Relaxed crystal structures

SrHfO3 (Pm-3m), relaxed in r2SCAN:
{"group": "Pm-3m", "cell": {"a": 4.118}, "sites": [["Sr", "1a", 0, 0, 0], ["Hf", "1b", 0.5, 0.5, 0.5], ["O", "3c", 0, 0.5, 0.5]]}
